Relaxed point defects in Al2N (R3m)

Each is one defect in a periodic cell, named by the atoms that it adds and removes. Nearby atoms may have rearranged, and its site needn't be the most stable one. Unless it was free, the lattice is the bulk crystal's, which may come from another functional.

One interstitial He atom (Al84HeN42), relaxed in r2SCAN with the lattice free:
127
Lattice="-1.5368 -7.9855 0 6.1472 -5.3237 -0.0001 6.1473 -17.7456 28.4242" pbc="T T T"
Al 3.073 -10.645 0.006
Al -1.528 -7.991 0.009
Al 1.532 -7.966 0.018
Al 4.612 -7.972 0.009
Al 0.017 -5.327 0.018
Al 3.06 -5.335 0.018
Al 1.526 -2.664 0.009
N 4.61 -13.307 1.925
N 3.073 -10.645 1.92
N 1.537 -7.983 1.931
N 4.611 -7.984 1.925
N 0 -5.322 1.931
N 3.073 -5.322 1.931
N 1.537 -2.659 1.925
Al 1.537 -11.532 2.523
Al 4.609 -11.533 2.523
Al -0.001 -8.871 2.525
Al 3.074 -8.871 2.523
Al 6.147 -8.87 2.525
Al 1.537 -6.209 2.53
Al 4.61 -6.209 2.525
N 1.537 -11.532 4.419
N 4.609 -11.533 4.419
N -0.001 -8.871 4.419
N 3.074 -8.872 4.419
N 6.147 -8.871 4.419
N 1.537 -6.209 4.423
N 4.61 -6.209 4.419
Al 4.61 -13.307 5.03
Al 0 -10.645 5.03
Al 3.073 -10.645 5.032
Al 6.146 -10.645 5.03
Al 1.537 -7.984 5.03
Al 4.61 -7.984 5.03
Al 3.074 -5.321 5.03
N 6.147 -15.969 6.924
N 1.537 -13.307 6.924
N 4.611 -13.307 6.924
N 3.073 -10.645 6.926
N 6.147 -10.645 6.924
N 1.536 -7.984 6.924
N 4.61 -7.983 6.924
Al 3.074 -14.195 7.536
Al 6.147 -14.195 7.536
Al 1.535 -11.533 7.536
Al 4.611 -11.533 7.535
Al 3.073 -8.87 7.536
Al 6.147 -8.87 7.536
Al 1.537 -6.209 7.534
N 4.61 -16.854 9.43
N 3.075 -14.195 9.43
N 6.146 -14.196 9.43
N 1.535 -11.535 9.429
N 4.613 -11.534 9.429
N 7.684 -11.533 9.427
N 3.073 -8.868 9.429
Al 3.074 -15.969 10.044
Al 6.147 -15.969 10.044
Al 1.538 -13.311 10.04
Al 4.611 -13.308 10.044
Al 7.68 -13.306 10.04
Al 3.074 -10.645 10.031
Al 6.15 -10.643 10.04
N 3.072 -15.971 11.941
N 6.149 -15.97 11.941
N 1.54 -13.316 11.933
N 4.61 -13.305 11.941
N 7.675 -13.306 11.933
N 3.074 -10.645 11.918
N 6.153 -10.638 11.933
Al 6.147 -19.518 12.55
Al 7.693 -16.864 12.532
Al 4.613 -11.521 12.532
Al 3.062 -8.875 12.532
Al 4.611 -16.853 12.558
Al 3.076 -14.197 12.558
Al 6.144 -14.196 12.558
N 7.65 -22.192 14.42
N 6.147 -19.518 14.445
N 7.711 -16.88 14.42
N 4.617 -11.498 14.42
N 4.611 -16.839 14.461
N 3.088 -14.204 14.461
N 6.132 -14.203 14.461
Al 4.617 -18.618 15.084
Al 7.692 -18.643 15.084
Al 3.026 -15.996 15.053
Al 6.194 -15.997 15.053
Al 4.611 -13.252 15.053
Al 7.67 -13.308 15.084
Al 3.074 -10.645 15.074
He 4.61 -15.082 16.366
Al 8.858 -21.478 17.739
Al 5.999 -21.263 17.725
Al 7.732 -18.774 17.725
Al 4.71 -18.518 17.725
Al 6.489 -16.191 17.739
Al 4.631 -12.901 17.739
Al 9.221 -15.969 17.762
Al 9.284 -19.584 19.776
Al 4.636 -16.769 19.776
Al 6.059 -14.216 19.776
Al 7.515 -22.221 19.906
Al 6.147 -19.518 19.859
Al 3.122 -19.352 19.906
Al 7.804 -16.982 19.906
Al 6.054 -23.108 22.021
Al 9.232 -22.967 22.021
Al 4.628 -20.452 21.993
Al 7.716 -20.367 21.992
Al 9.302 -17.803 22.021
Al 6.098 -17.735 21.993
Al 4.61 -15.082 22.01
Al 7.684 -23.955 24.122
Al 6.151 -21.297 24.145
Al 4.605 -18.632 24.145
Al 7.685 -18.625 24.145
Al 9.262 -26.624 24.183
Al 9.206 -21.253 24.183
Al 6.12 -16.001 24.183
Al 6.159 -24.832 26.336
Al 9.206 -24.837 26.336
Al 7.687 -22.196 26.336
Al 6.147 -19.518 26.337
Al 7.681 -27.474 26.356
Al 4.637 -22.192 26.356
Al 10.733 -22.197 26.356
